Relaxed surfaces of Cs2Zr7Ta2C6Bi4 (P-3)

Miller indices refer to the conventional cell with roughly a = 5.8 Å, c = 16.1 Å. A slab's termination, or an adsorbate's site, needn't be the most stable one. Unless it was free, the lattice is the bulk crystal's, which may come from another functional.

A (0001) slab (4 Bi, 6 C, 2 Cs, 2 Ta and 7 Zr atoms), relaxed in r2SCAN:
21
Lattice="5.8013 0 0 -2.9006 5.024 0 0 0 30.0791" pbc="T T F"
Cs 2.901 1.675 8.2
Bi 0 0 10.099
Bi 0 3.349 10.12
Zr -0.958 1.662 12.572
Zr 1.94 3.363 12.572
Zr -0.982 5.023 12.572
C 0.957 1.713 13.738
C -1.896 3.338 13.738
C 0.938 4.997 13.738
Zr 0 0 15.04
Ta 2.901 1.675 15.049
Ta 0 3.349 15.03
C 1.962 0.027 16.341
C 4.796 1.686 16.341
C 1.943 3.311 16.341
Zr 3.883 0.001 17.507
Zr 0.96 1.661 17.507
Zr 3.859 3.362 17.507
Bi 0 0 19.981
Bi 2.901 1.675 19.959
Cs 0 3.349 21.879

A (0001) slab with Bi4C6Ta2Zr7 beyond the crystal's formula (16 Bi, 24 C, 6 Cs, 8 Ta and 28 Zr atoms), relaxed in r2SCAN:
82
Lattice="5.8013 0 0 0 10.0481 0 0 0 46.146" pbc="T T F"
Cs 5.788 6.702 8.096
Bi 0.006 0.052 10.052
Bi 5.798 3.305 10.071
Bi 2.891 4.972 10.089
Bi 2.895 8.424 10.11
Zr 4.862 1.662 12.579
Zr 1.932 3.375 12.583
Zr 4.816 5.011 12.572
Zr 1.956 6.687 12.575
Zr 4.837 8.397 12.573
Zr 1.911 10.033 12.583
C 0.962 1.712 13.748
C 3.904 3.335 13.742
C 0.937 5.001 13.744
C 3.865 6.736 13.74
C 1.003 8.357 13.744
C 3.839 10.024 13.743
Zr 0.001 -0.001 15.049
Ta 5.801 3.349 15.038
Zr 2.903 5.025 15.046
Ta 0.002 6.698 15.049
Ta 2.903 8.372 15.036
Ta 2.902 1.674 15.052
C 1.963 0.026 16.349
C 4.797 1.684 16.35
C 1.945 3.312 16.348
C 4.864 5.051 16.349
C 1.898 6.709 16.348
C 4.846 8.334 16.348
Zr 3.884 0.001 17.513
Zr 0.962 1.66 17.514
Zr 3.859 3.362 17.512
Zr 0.983 5.026 17.512
Zr 3.863 6.684 17.512
Zr 0.959 8.385 17.512
Bi 2.902 1.679 19.962
Bi 2.901 5.02 19.991
Bi 0.002 6.7 19.963
Bi 0.002 10.04 19.991
Cs 0 3.347 21.894
Cs 2.901 8.373 21.895
Cs 2.9 1.675 24.251
Cs 0 6.701 24.252
Bi 5.8 0.008 26.155
Bi 5.799 3.348 26.183
Bi 2.9 5.028 26.155
Bi 2.899 8.369 26.184
Zr 4.842 1.663 28.634
Zr 1.938 3.364 28.634
Zr 4.818 5.022 28.634
Zr 1.942 6.686 28.634
Zr 4.84 8.389 28.632
Zr 1.917 10.047 28.633
C 0.955 1.714 29.798
C 3.903 3.339 29.798
C 0.937 4.997 29.797
C 3.856 6.737 29.798
C 1.004 8.364 29.796
C 3.838 10.022 29.797
Zr -0.001 0.001 31.097
Ta 2.899 1.676 31.11
Ta 5.799 3.35 31.097
Zr 2.898 5.023 31.1
Ta 0.001 6.699 31.108
Ta 2.899 8.374 31.094
C 1.962 0.024 32.403
C 4.798 1.691 32.402
C 1.936 3.312 32.406
C 4.864 5.047 32.402
C 1.897 6.713 32.404
C 4.84 8.336 32.398
Zr 3.89 0.015 33.563
Zr 0.964 1.651 33.573
Zr 3.846 3.362 33.571
Zr 0.985 5.037 33.574
Zr 3.87 6.673 33.563
Zr 0.939 8.386 33.567
Bi 2.906 1.624 36.036
Bi 2.91 5.076 36.057
Bi 0.003 6.743 36.075
Bi 5.795 9.997 36.094
Cs 0.013 3.346 38.05
